Relaxed structures from a DFT study of these cases:
- a Si vacancy near the interface of nitrided SiO2 on 4H-SiC(11-20)
- a Si vacancy with added 4 H near the interface of nitrided SiO2 on 4H-SiC(11-20)

They can include metastable forms and reference structures, such as a clean host or a free molecule. Learned potentials proposed many of the starting structures, and made any amorphous part.

A periodic cell (C68H8N12O60Si106, charge +3, net moment 1 μB), relaxed in r2SCAN:
254
Lattice="10.6618 0 0 0 10.0772 0 0.2082 1.0451 27.3764" pbc="T T T"
Si 2.639 0.175 0.58
C 2.729 2.133 0.555
Si 0.951 2.884 0.623
Si 8.019 0.403 0.721
Si 9.952 5.391 0.672
Si 6.2 7.822 0.694
C 6.304 9.695 0.697
Si 6.275 2.861 0.772
Si 4.591 5.291 0.763
Si 0.935 7.843 0.759
N 7.858 2.153 0.908
N 0.876 4.645 0.851
N 6.215 4.612 0.895
N 4.627 7.044 0.902
N 10.011 7.141 0.9
N 1.011 9.606 0.856
C 0.045 2.132 2.131
C 8.937 4.673 2.122
C 7.203 7.178 2.15
C 3.618 9.664 2.128
Si 0.075 0.246 2.163
Si 5.377 0.272 2.188
C 5.351 2.154 2.242
Si 3.581 2.75 2.19
Si 8.912 2.784 2.168
C 3.586 4.648 2.214
Si 1.818 5.277 2.194
Si 7.165 5.292 2.188
C 1.874 7.159 2.22
Si 3.646 7.759 2.192
Si 8.979 7.806 2.172
C 8.962 9.705 2.162
Si 2.719 0.227 3.701
Si 8.069 0.258 3.728
C 2.696 2.125 3.724
Si 0.914 2.759 3.714
C 0.935 4.651 3.747
Si 9.817 5.29 3.718
Si 0.955 7.8 3.745
Si 6.296 7.808 3.72
C 0.938 9.691 3.745
C 6.283 9.698 3.73
C 8.064 2.158 3.751
Si 6.267 2.776 3.756
C 6.286 4.669 3.758
Si 4.49 5.281 3.752
C 4.515 7.181 3.764
C 9.827 7.189 3.752
Si 0.057 0.249 5.277
Si 5.391 0.25 5.267
C 0.048 2.141 5.277
C 5.38 2.143 5.29
Si 3.595 2.76 5.268
Si 8.933 2.771 5.284
C 3.603 4.649 5.289
C 8.937 4.659 5.275
Si 1.821 5.28 5.278
Si 7.158 5.292 5.285
C 1.836 7.178 5.29
C 7.169 7.186 5.279
Si 3.614 7.807 5.278
Si 8.945 7.81 5.279
C 3.61 9.695 5.269
C 8.94 9.697 5.285
C 2.713 2.143 6.824
C 8.045 2.147 6.834
Si 0.935 2.767 6.811
Si 6.265 2.772 6.818
C 0.937 4.655 6.825
C 6.271 4.66 6.83
Si 4.491 5.286 6.818
Si 9.823 5.29 6.812
C 4.496 7.182 6.827
C 9.828 7.184 6.827
Si 0.943 7.808 6.813
Si 6.269 7.813 6.802
C 0.942 9.695 6.834
C 6.271 9.697 6.822
Si 2.718 10.329 6.81
Si 8.05 10.331 6.817
Si 1.825 5.288 8.349
C 7.161 7.186 8.35
Si 3.605 7.812 8.348
C 5.377 2.146 8.359
C 10.71 2.144 8.364
Si 3.602 2.771 8.358
Si 8.933 2.769 8.363
C 3.602 4.658 8.365
C 8.932 4.658 8.363
Si 7.157 5.291 8.357
C 1.831 7.183 8.354
Si 8.935 7.808 8.35
C 3.604 9.7 8.369
C 8.939 9.696 8.373
Si 5.382 10.334 8.351
Si 10.715 10.33 8.366
C 2.708 2.147 9.921
C 8.042 2.144 9.922
Si 0.933 2.767 9.892
Si 6.259 2.771 9.883
C 0.934 4.655 9.896
C 6.266 4.654 9.902
Si 4.496 5.289 9.888
Si 9.819 5.285 9.89
C 4.499 7.188 9.895
C 9.835 7.183 9.892
Si 0.948 7.81 9.875
Si 6.262 7.826 9.881
C 0.943 9.697 9.932
C 6.272 9.705 9.903
Si 2.718 10.335 9.905
Si 8.049 10.33 9.898
C 7.265 7.122 11.271
C 5.373 2.169 11.426
Si 3.595 2.775 11.448
C 3.61 4.657 11.438
Si 1.832 5.283 11.407
Si 7.15 5.277 11.432
C 1.835 7.191 11.405
Si 3.622 7.826 11.408
Si 8.969 7.818 11.428
Si 5.399 10.327 11.438
C 10.715 2.141 11.452
Si 8.931 2.759 11.451
C 8.929 4.644 11.453
C 3.6 9.717 11.474
C 8.95 9.701 11.474
Si 10.725 10.332 11.468
Si 9.845 5.278 12.949
Si 8.006 10.325 12.943
Si 0.907 2.739 13.002
Si 6.245 2.79 12.962
C 0.937 4.639 12.968
C 6.27 4.687 13.03
Si 4.483 5.295 12.964
C 4.383 7.135 12.966
C 9.895 7.182 12.958
Si 0.997 7.799 12.951
C 6.274 9.83 12.989
Si 2.716 10.354 13.015
C 8.031 2.15 13.053
C 2.682 2.165 13.083
C 0.955 9.685 13.099
H 6.719 7.563 13.905
N 10.599 2.019 14.345
N 5.224 2.207 14.295
N 1.994 7.128 14.255
Si 5.311 10.522 14.311
N 3.508 4.689 14.372
Si 1.858 5.375 14.392
Si 3.566 7.847 14.404
N 8.999 9.578 14.443
Si 9.021 2.783 14.516
Si 3.637 2.918 14.523
Si 7.256 5.329 14.498
N 7.397 7.073 14.492
Si 8.993 7.71 14.459
C 9.024 4.663 14.563
C 3.673 9.688 14.571
Si 10.708 10.372 14.588
H 8.505 9.835 15.303
H 3.133 10.057 15.451
H 6.774 1.362 15.724
O 0.955 5.126 15.738
H 4.013 6.013 15.675
O 6.425 10.519 15.712
H 8.421 2.254 15.79
O 6.476 4.79 15.826
O 4.157 7.004 15.841
O 9.763 7.097 15.762
Si 10.019 5.47 15.948
O 3.175 2.55 16.062
O 0.464 9.909 16.102
O 4.201 4.683 17.164
O 5.115 8.928 17.231
Si 5.824 4.911 17.276
Si 6.332 9.946 17.311
O 9.527 5.036 17.415
Si 4.655 7.404 17.443
Si 3.297 3.358 17.488
O 7.763 9.345 17.605
O 5.902 6.457 17.775
Si 0.575 9.994 17.753
O 6.128 1.209 18.084
O 0.439 1.471 18.108
O 1.852 3.647 18.097
O 6.447 3.823 18.262
O 1.998 9.419 18.269
O 3.397 7.266 18.395
O 10.082 9.185 18.561
O 4.134 2.604 18.657
Si 5.724 2.528 18.919
Si 0.919 2.696 19.043
Si 9.852 5.031 19.009
Si 8.548 9.312 19.063
O 0.424 6.045 19.306
Si 2.778 8.463 19.334
O 10.268 3.534 19.448
O 7.887 8.051 19.805
O 8.586 5.525 19.888
O 8.251 10.643 19.932
O 4.091 9.164 19.97
O 1.782 2.183 20.285
O 6.276 2.363 20.391
O 1.817 7.882 20.482
Si 0.665 6.777 20.745
Si 8.432 6.881 20.792
Si 7.22 1.199 21.044
O 9.911 7.426 21.207
Si 4.593 9.704 21.437
O 6.174 10.098 21.446
O 3.726 0.955 21.662
Si 2.358 1.797 21.738
O 1.036 5.694 21.879
O 7.466 6.633 22.04
O 8.097 1.926 22.179
O 1.193 0.939 22.464
O 4.305 8.543 22.511
O 2.73 3.096 22.625
O 9.71 4.092 22.641
O 7.032 4.209 22.926
Si 8.355 3.273 23.072
Si 0.203 5.134 23.166
Si 6.848 5.78 23.302
O 5.313 6.288 23.554
Si 4.947 7.863 23.84
O 10.198 6.345 23.97
O 6.393 8.533 24.042
Si 1.031 10.827 24.068
Si 2.358 3.361 24.182
O 1.259 4.526 24.209
O 10.142 10.718 24.43
O 1.917 9.569 24.517
O 8.608 2.799 24.603
O 7.704 5.97 24.668
O 1.665 2.043 24.81
O 8.892 8.253 25.025
O 7.571 10.525 25.008
O 3.636 3.723 25.079
Si 9.11 6.656 25.106
O 4.015 8.211 25.126
Si 8.909 1.328 25.2
Si 7.439 8.934 25.182
Si 2.858 9.16 25.762
Si 4.06 3.992 26.607
O 9.544 6.126 26.575
O 6.916 8.401 26.612
O 3.398 10.482 26.61
O 9.186 1.3 26.788
O 5.609 3.473 26.828
H 0.411 3.613 26.77
O 4.117 5.621 26.837
O 1.896 8.361 26.794
H 5.981 11.089 27.178

A periodic cell (C68H8N12O60Si106, charge +1, net moment 1 μB), relaxed in r2SCAN:
254
Lattice="10.6618 0 0 0 10.0772 0 0.2082 1.0451 27.3764" pbc="T T T"
Si 2.638 0.175 0.589
C 2.728 2.136 0.555
Si 0.953 2.888 0.626
Si 8.019 0.406 0.719
Si 9.954 5.392 0.673
Si 6.2 7.823 0.702
C 6.305 9.696 0.694
Si 6.273 2.861 0.773
N 0.88 4.65 0.846
Si 4.592 5.293 0.768
Si 0.936 7.848 0.765
N 1.008 9.611 0.845
N 7.858 2.157 0.902
N 6.216 4.613 0.891
N 4.627 7.045 0.901
N 10.011 7.143 0.894
C 0.046 2.136 2.126
C 8.938 4.675 2.118
C 7.207 7.18 2.147
C 3.621 9.667 2.122
Si 0.078 0.247 2.161
Si 5.378 0.272 2.19
C 5.352 2.155 2.238
Si 3.587 2.752 2.192
Si 8.917 2.785 2.166
C 3.586 4.649 2.212
Si 1.823 5.281 2.193
Si 7.169 5.293 2.188
C 1.877 7.162 2.215
Si 3.648 7.761 2.199
Si 8.981 7.807 2.172
C 8.965 9.708 2.152
Si 2.722 0.228 3.7
Si 8.072 0.257 3.725
C 2.698 2.127 3.721
C 8.068 2.159 3.745
Si 0.923 2.761 3.712
C 0.938 4.653 3.742
Si 9.826 5.292 3.716
C 9.833 7.192 3.745
Si 0.96 7.803 3.745
Si 6.301 7.807 3.722
C 0.942 9.696 3.734
C 6.289 9.7 3.723
Si 6.275 2.776 3.753
C 6.288 4.669 3.753
Si 4.498 5.283 3.751
C 4.52 7.184 3.76
Si 0.063 0.249 5.272
Si 5.397 0.249 5.261
C 0.054 2.143 5.27
C 5.385 2.144 5.283
Si 3.604 2.761 5.263
Si 8.943 2.771 5.279
C 3.608 4.65 5.284
C 8.943 4.661 5.269
Si 1.83 5.283 5.274
Si 7.168 5.293 5.279
C 1.844 7.18 5.283
C 7.178 7.187 5.269
Si 3.622 7.807 5.279
Si 8.952 7.81 5.275
C 3.617 9.695 5.259
C 8.948 9.698 5.274
C 2.721 2.144 6.815
C 8.053 2.147 6.825
Si 0.945 2.767 6.805
Si 6.275 2.771 6.812
C 0.946 4.656 6.819
C 6.279 4.66 6.821
Si 4.501 5.287 6.813
Si 9.835 5.29 6.805
C 4.507 7.184 6.823
C 9.839 7.185 6.818
Si 0.954 7.808 6.809
Si 6.283 7.81 6.798
C 0.95 9.696 6.822
C 6.281 9.697 6.808
Si 2.725 10.328 6.802
Si 8.058 10.33 6.808
Si 1.837 5.288 8.346
Si 7.17 5.293 8.346
C 1.844 7.183 8.348
C 7.172 7.188 8.338
Si 3.618 7.811 8.35
Si 8.948 7.809 8.344
Si 5.391 10.33 8.337
C 5.386 2.146 8.351
C 10.718 2.144 8.354
Si 3.61 2.771 8.351
Si 8.942 2.768 8.357
C 3.614 4.66 8.357
C 8.944 4.658 8.354
C 3.613 9.7 8.354
C 8.947 9.697 8.358
Si 10.723 10.329 8.358
C 2.718 2.148 9.905
C 8.05 2.145 9.91
Si 0.94 2.764 9.889
Si 6.273 2.778 9.874
C 0.948 4.653 9.891
C 6.282 4.657 9.889
Si 4.507 5.292 9.886
Si 9.835 5.283 9.885
C 4.514 7.19 9.9
C 9.843 7.18 9.886
Si 0.953 7.809 9.869
Si 6.287 7.814 9.864
C 0.949 9.696 9.916
C 6.281 9.703 9.884
Si 2.725 10.332 9.892
Si 8.059 10.329 9.892
C 7.233 7.143 11.35
C 10.718 2.138 11.439
C 5.386 2.191 11.417
Si 3.595 2.785 11.44
C 8.944 4.638 11.443
C 3.627 4.668 11.428
Si 1.841 5.282 11.413
Si 7.177 5.274 11.41
C 1.834 7.191 11.401
Si 3.622 7.829 11.422
Si 8.977 7.817 11.412
C 3.615 9.722 11.447
C 8.945 9.701 11.45
Si 5.39 10.376 11.39
Si 8.936 2.749 11.452
Si 10.728 10.321 11.465
H 6.663 7.477 12.212
Si 9.857 5.275 12.95
C 8.035 2.144 13.047
C 2.682 2.166 13.035
Si 0.911 2.736 12.997
Si 6.257 2.789 12.975
C 0.946 4.644 12.974
C 6.291 4.708 13.022
Si 4.473 5.298 12.99
C 4.348 7.142 13.012
C 9.871 7.169 12.967
Si 1.008 7.806 12.959
H 6.066 8.799 13.037
C 6.268 9.868 12.96
Si 8.082 10.314 13.01
Si 2.717 10.361 12.993
C 0.962 9.688 13.074
H 6.645 7.555 14.19
N 10.608 2.015 14.325
N 5.238 2.214 14.289
N 3.506 4.641 14.319
N 2.012 7.129 14.252
Si 1.905 5.379 14.405
N 9.038 9.594 14.368
Si 5.335 10.543 14.405
Si 9.026 2.747 14.542
Si 3.639 2.9 14.478
Si 7.272 5.217 14.518
Si 3.582 7.883 14.51
Si 9.097 7.862 14.479
C 3.649 9.741 14.493
C 9.039 4.655 14.563
Si 10.644 10.351 14.569
N 7.401 7.106 14.707
H 3.123 10.102 15.388
O 6.331 10.087 15.592
O 0.967 5.133 15.736
H 7.174 7.281 15.694
H 8.447 2.259 15.812
O 6.468 4.818 15.845
O 9.768 7.113 15.772
Si 10.041 5.48 15.943
O 4.213 7.364 15.912
O 3.135 2.537 15.999
O 0.474 9.892 16.077
O 4.145 4.689 17.151
Si 6.401 10.034 17.183
Si 5.727 5.02 17.264
Si 3.324 3.318 17.428
O 9.553 5.043 17.414
Si 4.653 7.608 17.451
O 7.777 9.323 17.575
O 5.889 6.573 17.683
O 5.155 9.127 17.663
Si 0.555 9.952 17.721
O 6.43 1.441 17.757
O 0.422 1.423 18.127
O 1.893 3.575 18.095
O 6.384 4.01 18.321
O 1.972 9.386 18.254
O 4.218 2.483 18.5
O 3.466 7.31 18.491
O 10.083 9.128 18.549
Si 5.821 2.551 18.742
Si 0.952 2.641 19.032
Si 9.88 4.998 19.008
Si 8.534 9.26 19.009
O 0.441 6.018 19.32
O 10.314 3.505 19.444
Si 2.757 8.486 19.36
O 7.893 7.99 19.769
O 8.616 5.469 19.906
O 8.26 10.565 19.935
O 3.945 9.306 20.074
O 6.289 2.282 20.24
O 1.831 2.138 20.28
O 1.788 7.887 20.504
Si 0.662 6.766 20.75
Si 8.431 6.845 20.772
Si 7.211 1.171 20.98
O 9.899 7.39 21.22
Si 4.566 9.76 21.495
O 6.157 10.107 21.467
O 3.764 1.032 21.849
Si 2.364 1.82 21.762
O 1.039 5.689 21.899
O 7.457 6.614 22.026
O 8.066 1.943 22.116
O 1.188 0.954 22.471
O 4.297 8.562 22.542
O 2.652 3.16 22.625
O 9.69 4.096 22.631
O 7.01 4.204 22.925
Si 8.333 3.263 23.034
Si 0.183 5.135 23.167
Si 6.84 5.779 23.292
O 5.304 6.288 23.555
Si 4.942 7.864 23.848
O 10.177 6.351 23.962
O 6.395 8.519 24.05
Si 1.032 10.829 24.071
Si 2.323 3.382 24.196
O 1.205 4.529 24.25
O 10.143 10.71 24.433
O 1.923 9.573 24.519
O 8.593 2.78 24.563
O 7.693 5.969 24.663
O 1.661 2.045 24.818
O 8.889 8.25 25.035
O 7.567 10.518 25.002
O 3.612 3.743 25.081
Si 9.099 6.651 25.109
O 4.017 8.209 25.142
Si 8.902 1.324 25.188
Si 7.436 8.929 25.189
Si 2.86 9.165 25.77
Si 4.052 3.997 26.611
O 9.541 6.122 26.574
O 6.913 8.399 26.617
O 3.4 10.488 26.611
O 9.175 1.314 26.775
O 5.604 3.479 26.823
H 0.415 3.62 26.771
O 4.118 5.626 26.837
O 1.892 8.366 26.794
H 5.975 11.088 27.18

A periodic cell (C68H8N12O60Si106, charge +2), relaxed in r2SCAN:
254
Lattice="10.6618 0 0 0 10.0772 0 0.2082 1.0451 27.3764" pbc="T T T"
Si 2.631 0.173 0.596
C 2.723 2.133 0.561
Si 0.947 2.886 0.632
Si 8.011 0.402 0.732
Si 9.949 5.391 0.683
Si 6.193 7.821 0.706
C 6.298 9.694 0.703
Si 6.27 2.858 0.785
Si 4.585 5.29 0.773
Si 0.928 7.846 0.771
N 7.854 2.153 0.912
N 0.872 4.648 0.854
N 6.21 4.611 0.899
N 4.619 7.043 0.902
N 10.003 7.142 0.903
N 1 9.609 0.852
C 0.039 2.133 2.133
C 8.929 4.673 2.126
C 3.613 9.664 2.13
Si 0.07 0.245 2.168
Si 5.37 0.269 2.199
C 5.345 2.152 2.249
Si 3.579 2.749 2.199
Si 8.91 2.782 2.175
C 3.578 4.647 2.218
Si 1.815 5.278 2.2
Si 7.16 5.291 2.196
C 1.868 7.159 2.222
C 7.197 7.178 2.156
Si 3.639 7.759 2.202
Si 8.972 7.805 2.181
C 8.956 9.705 2.165
Si 2.712 0.225 3.707
Si 8.062 0.255 3.735
C 2.689 2.124 3.729
Si 0.914 2.758 3.718
C 0.928 4.651 3.749
Si 9.815 5.289 3.723
Si 6.288 7.806 3.729
C 0.931 9.693 3.744
C 6.279 9.697 3.735
C 8.059 2.157 3.755
Si 6.266 2.774 3.762
C 6.278 4.667 3.762
Si 4.488 5.28 3.756
C 4.508 7.181 3.765
C 9.821 7.19 3.755
Si 0.948 7.801 3.75
Si 0.052 0.248 5.28
Si 5.385 0.248 5.272
C 0.044 2.141 5.279
C 5.375 2.142 5.294
Si 3.594 2.758 5.27
Si 8.933 2.769 5.287
C 3.596 4.647 5.291
C 8.931 4.658 5.278
Si 1.818 5.28 5.278
Si 7.156 5.289 5.287
C 1.83 7.178 5.291
C 7.164 7.184 5.284
Si 3.608 7.805 5.279
Si 8.938 7.809 5.284
C 3.606 9.693 5.27
C 8.937 9.696 5.288
C 2.71 2.141 6.826
C 8.042 2.145 6.838
Si 0.934 2.765 6.811
Si 6.264 2.768 6.821
C 0.932 4.653 6.825
C 6.265 4.657 6.832
Si 4.487 5.284 6.816
Si 9.821 5.288 6.812
C 4.488 7.18 6.824
C 9.823 7.183 6.83
Si 0.936 7.807 6.813
Si 6.26 7.812 6.806
C 0.939 9.695 6.835
C 6.267 9.696 6.826
Si 2.715 10.326 6.811
Si 8.045 10.329 6.82
Si 1.821 5.286 8.346
Si 3.598 7.809 8.344
C 5.375 2.142 8.363
C 10.709 2.143 8.367
Si 3.6 2.766 8.358
Si 8.932 2.767 8.365
C 3.597 4.654 8.362
C 8.93 4.656 8.365
Si 7.155 5.286 8.357
C 1.819 7.182 8.355
C 7.158 7.182 8.351
Si 8.93 7.809 8.353
C 3.601 9.697 8.37
C 8.937 9.696 8.377
Si 5.38 10.329 8.357
Si 10.714 10.329 8.367
C 2.709 2.143 9.922
C 8.043 2.144 9.928
Si 0.935 2.766 9.893
Si 6.256 2.765 9.889
C 6.263 4.649 9.899
C 0.932 4.655 9.896
Si 4.492 5.284 9.88
Si 9.815 5.285 9.891
C 4.493 7.182 9.878
C 9.816 7.182 9.903
Si 0.945 7.813 9.882
Si 6.251 7.824 9.886
C 0.942 9.697 9.936
C 6.273 9.701 9.911
Si 2.723 10.33 9.91
Si 8.048 10.329 9.903
C 7.236 7.112 11.282
C 5.376 2.166 11.428
Si 3.603 2.772 11.444
C 3.611 4.651 11.43
Si 1.837 5.285 11.403
Si 7.141 5.267 11.431
C 1.84 7.192 11.401
Si 3.645 7.816 11.412
C 10.719 2.144 11.455
Si 8.936 2.764 11.456
C 8.931 4.651 11.453
Si 8.951 7.828 11.451
C 3.609 9.713 11.475
C 8.948 9.708 11.482
Si 5.417 10.322 11.465
Si 10.725 10.334 11.471
Si 4.496 5.307 12.94
Si 9.852 5.286 12.947
C 4.462 7.128 12.92
Si 7.994 10.347 12.949
Si 0.917 2.742 13.002
Si 6.254 2.778 12.966
C 0.944 4.644 12.968
C 6.278 4.673 13.026
C 9.902 7.189 12.964
Si 1.012 7.805 12.951
C 6.294 9.84 13.005
Si 2.729 10.352 13.014
C 2.691 2.168 13.083
C 8.053 2.166 13.056
C 0.962 9.691 13.1
H 6.725 7.572 13.896
N 2.025 7.138 14.243
N 5.23 2.22 14.311
Si 3.625 7.834 14.343
Si 5.331 10.528 14.294
N 10.613 2.027 14.35
N 3.522 4.701 14.372
Si 1.873 5.39 14.384
Si 9.035 2.795 14.512
Si 3.647 2.925 14.518
Si 7.262 5.335 14.484
N 7.403 7.079 14.486
Si 8.996 7.725 14.463
N 9.011 9.589 14.451
C 9.034 4.675 14.561
C 3.696 9.678 14.553
Si 10.715 10.379 14.586
H 8.515 9.851 15.309
H 3.148 10.017 15.44
H 4.041 5.981 15.589
H 6.739 1.399 15.745
O 0.965 5.148 15.733
O 6.422 10.545 15.731
H 8.437 2.272 15.791
O 6.487 4.791 15.816
O 4.192 6.973 15.797
O 9.768 7.112 15.768
Si 10.027 5.485 15.938
O 3.163 2.554 16.057
O 0.475 9.919 16.106
O 4.204 4.671 17.164
O 5.132 8.893 17.202
Si 5.827 4.89 17.261
Si 6.329 9.93 17.303
O 9.532 5.044 17.405
Si 4.657 7.371 17.398
Si 3.29 3.356 17.48
O 7.771 9.353 17.603
O 5.9 6.43 17.78
Si 0.582 9.999 17.75
O 6.084 1.15 18.138
O 0.442 1.473 18.118
O 1.848 3.653 18.099
O 6.447 3.777 18.227
O 3.391 7.261 18.35
O 2.004 9.427 18.276
O 10.088 9.193 18.565
O 4.119 2.601 18.658
Si 5.708 2.508 18.916
Si 0.914 2.705 19.044
Si 9.85 5.037 18.997
Si 8.552 9.324 19.059
O 0.427 6.042 19.3
Si 2.792 8.447 19.311
O 10.258 3.539 19.442
O 7.893 8.067 19.811
O 8.586 5.538 19.878
O 8.254 10.655 19.93
O 4.11 9.13 19.957
O 1.767 2.207 20.299
O 6.271 2.376 20.391
O 1.836 7.866 20.466
Si 0.672 6.775 20.736
Si 8.438 6.891 20.788
Si 7.216 1.209 21.038
O 9.921 7.43 21.2
Si 4.595 9.694 21.421
O 6.172 10.106 21.438
O 3.713 0.941 21.623
Si 2.356 1.794 21.738
O 1.035 5.693 21.876
O 7.475 6.64 22.038
O 8.091 1.934 22.175
O 1.194 0.938 22.47
O 4.308 8.549 22.511
O 2.751 3.08 22.635
O 9.709 4.095 22.641
O 7.032 4.218 22.92
Si 8.352 3.277 23.073
Si 0.204 5.136 23.166
Si 6.852 5.789 23.3
O 5.315 6.295 23.548
Si 4.944 7.87 23.844
O 10.199 6.346 23.972
O 6.391 8.535 24.048
Si 1.027 10.829 24.076
Si 2.365 3.358 24.189
O 1.266 4.525 24.197
O 10.136 10.727 24.429
O 1.912 9.571 24.522
O 8.6 2.802 24.601
O 7.708 5.973 24.665
O 1.659 2.047 24.814
O 8.889 8.255 25.022
O 7.567 10.527 25.001
O 3.638 3.724 25.088
Si 9.112 6.659 25.113
O 4.005 8.215 25.124
Si 8.902 1.332 25.206
Si 7.436 8.937 25.191
Si 2.851 9.163 25.775
Si 4.054 3.99 26.623
O 9.544 6.128 26.577
O 6.914 8.404 26.618
O 3.391 10.486 26.614
O 9.173 1.302 26.79
O 5.605 3.472 26.835
H 0.41 3.619 26.774
O 4.115 5.62 26.84
O 1.885 8.363 26.798
H 5.968 11.09 27.19
